Relaxed point defects in Mo4N3 (Imm2)

Each is one defect in a periodic cell, named by the atoms that it adds and removes. Nearby atoms may have rearranged, and its site needn't be the most stable one. Unless it was free, the lattice is the bulk crystal's, which may come from another functional.

Ge in place of one Mo atom (GeMo47N36), relaxed in r2SCAN:
84
Lattice="0 -7.0982 -7.4926 8.5649 7.0982 0 17.1298 14.1965 14.9853" pbc="T T T"
Mo 1.431 -4.947 -6.199
Mo 5.721 0 -4.897
N 2.856 -2.122 -4.589
N 5.709 -2.136 -4.588
N 8.565 2.14 -4.622
Mo 1.43 -3.541 -3.737
N 4.295 0 -3.291
N 7.161 0 -3.31
Mo 2.869 -1.453 -2.454
Mo 5.727 -1.442 -2.465
Mo 5.727 1.442 -2.465
Mo 8.565 1.442 -2.461
Mo 7.13 3.546 -1.12
Mo 10 3.546 -1.12
N 4.3 1.438 -0.862
N 7.144 1.414 -0.852
N 9.986 1.414 -0.852
N 12.865 5.661 -0.862
N 10.067 5.649 -0.836
Mo 2.961 0 -0.017
Mo 5.701 0 -0.002
N 5.705 3.543 0.473
N 8.565 3.543 0.472
N 11.424 3.543 0.473
Mo 4.284 2.102 1.293
Mo 7.138 2.088 1.304
Mo 9.992 2.088 1.304
Mo 7.134 4.947 1.294
Mo 9.995 4.947 1.294
Mo 12.849 4.996 1.293
Mo 8.565 7.098 2.537
Mo 11.409 7.098 2.596
Mo 14.274 7.098 2.62
N 8.565 4.958 2.87
N 11.42 4.962 2.904
N 14.274 4.976 2.903
N 11.42 9.234 2.904
N 14.274 9.22 2.903
N 17.13 9.215 2.935
Mo 12.847 10.647 3.748
Mo 15.7 10.639 3.756
Mo 18.559 10.639 3.756
N 9.969 7.098 4.183
N 12.835 7.098 4.201
N 15.699 7.098 4.231
Mo 14.261 5.645 5.039
Mo 8.565 5.657 5.031
Mo 11.403 5.656 5.027
Mo 11.403 8.541 5.027
Mo 14.261 8.552 5.039
Mo 17.13 8.507 5.101
Mo 12.847 10.647 6.351
Mo 15.695 10.651 6.372
Mo 18.564 10.651 6.372
N 12.829 8.536 6.63
N 15.709 12.782 6.641
N 18.55 12.782 6.641
N 21.394 12.759 6.63
N 15.628 8.548 6.657
N 18.632 8.548 6.657
Mo 11.428 7.098 7.491
Mo 14.169 7.098 7.476
Mo 17.13 14.196 7.497
N 14.27 10.654 7.965
N 17.13 10.654 7.965
N 19.989 10.654 7.965
Mo 12.845 9.2 8.786
Mo 15.699 9.249 8.787
Mo 15.702 12.108 8.796
Mo 18.557 12.108 8.796
Mo 21.41 12.095 8.786
Mo 17.13 14.196 10.127
Mo 19.985 14.196 10.113
N 17.13 12.08 10.427
N 19.986 16.318 10.396
N 22.839 16.333 10.397
Mo 15.7 10.656 11.248
Mo 21.412 17.746 11.24
N 18.561 14.196 11.724
Mo 19.998 15.65 12.531
Mo 17.13 12.788 12.594
Mo 21.412 17.746 13.844
N 24.193 19.845 14.149
Ge 17.13 14.196 14.979

Ge in place of one N atom (GeMo48N35), relaxed in r2SCAN:
84
Lattice="0 -7.0982 -7.4926 8.5649 7.0982 0 17.1298 14.1965 14.9853" pbc="T T T"
Mo 1.56 -5.002 -6.312
Mo 5.708 0.006 -4.884
N 2.908 -2.075 -4.631
N 5.726 -2.125 -4.607
Ge 8.565 2.244 -4.542
Mo 1.674 -3.437 -3.647
N 4.292 0.013 -3.282
N 7.14 -0.026 -3.259
Mo 5.713 -1.446 -2.458
Mo 5.711 1.459 -2.453
Mo 2.879 -1.416 -2.443
Mo 8.565 1.354 -2.316
Mo 7.14 3.551 -1.095
Mo 9.989 3.551 -1.095
Mo 12.836 3.55 -1.147
N 4.282 1.426 -0.865
N 12.862 5.676 -0.855
N 7.101 1.411 -0.809
N 10.029 1.411 -0.809
N 9.997 5.678 -0.829
Mo 0 -0.013 -0.014
Mo 11.439 7.08 -0.003
Mo 14.268 7.09 -0.007
N 5.706 3.543 0.466
N 8.565 3.54 0.498
N 11.424 3.543 0.466
Mo 4.311 2.106 1.276
Mo 7.146 2.087 1.307
Mo 9.983 2.087 1.307
Mo 7.135 4.974 1.293
Mo 9.995 4.974 1.293
Mo 12.826 5.002 1.274
Mo 8.565 6.983 2.618
Mo 11.422 7.105 2.609
Mo 14.258 7.109 2.599
N 8.565 4.914 2.915
N 11.404 4.973 2.886
N 14.222 5.023 2.862
N 11.485 9.229 2.869
N 14.294 9.227 2.896
N 17.13 9.212 2.906
Mo 4.322 3.555 3.719
Mo 12.808 3.555 3.719
Mo 15.705 10.634 3.756
Mo 18.555 10.634 3.756
N 9.989 7.072 4.234
N 12.838 7.111 4.211
N 15.687 7.097 4.215
Mo 11.417 5.652 5.035
Mo 14.251 5.682 5.05
Mo 14.274 8.548 5.03
Mo 17.13 8.538 5.031
Mo 11.419 8.557 5.039
Mo 8.565 5.629 5.059
Mo 15.697 10.651 6.353
Mo 18.562 10.651 6.353
N 12.848 8.525 6.628
N 15.707 8.506 6.613
N 18.553 8.506 6.613
N 21.398 12.774 6.637
N 15.697 12.765 6.656
N 18.562 12.765 6.656
Mo 19.992 14.189 7.486
Mo 22.82 14.178 7.49
Mo 17.13 14.144 7.557
N 17.13 10.622 7.941
N 14.238 10.675 7.938
N 20.021 10.675 7.938
Mo 15.57 9.194 8.673
Mo 12.819 9.205 8.768
Mo 15.699 12.094 8.789
Mo 18.561 12.094 8.789
Mo 21.433 12.1 8.766
Mo 17.13 14.178 10.125
Mo 20.001 14.207 10.092
N 17.13 12.076 10.426
N 19.965 16.325 10.388
N 22.775 16.327 10.362
Mo 15.456 10.76 11.338
N 18.573 14.195 11.707
Mo 17.13 12.748 12.534
Mo 19.985 15.647 12.523
Mo 21.424 17.747 13.838
N 24.262 19.874 14.157
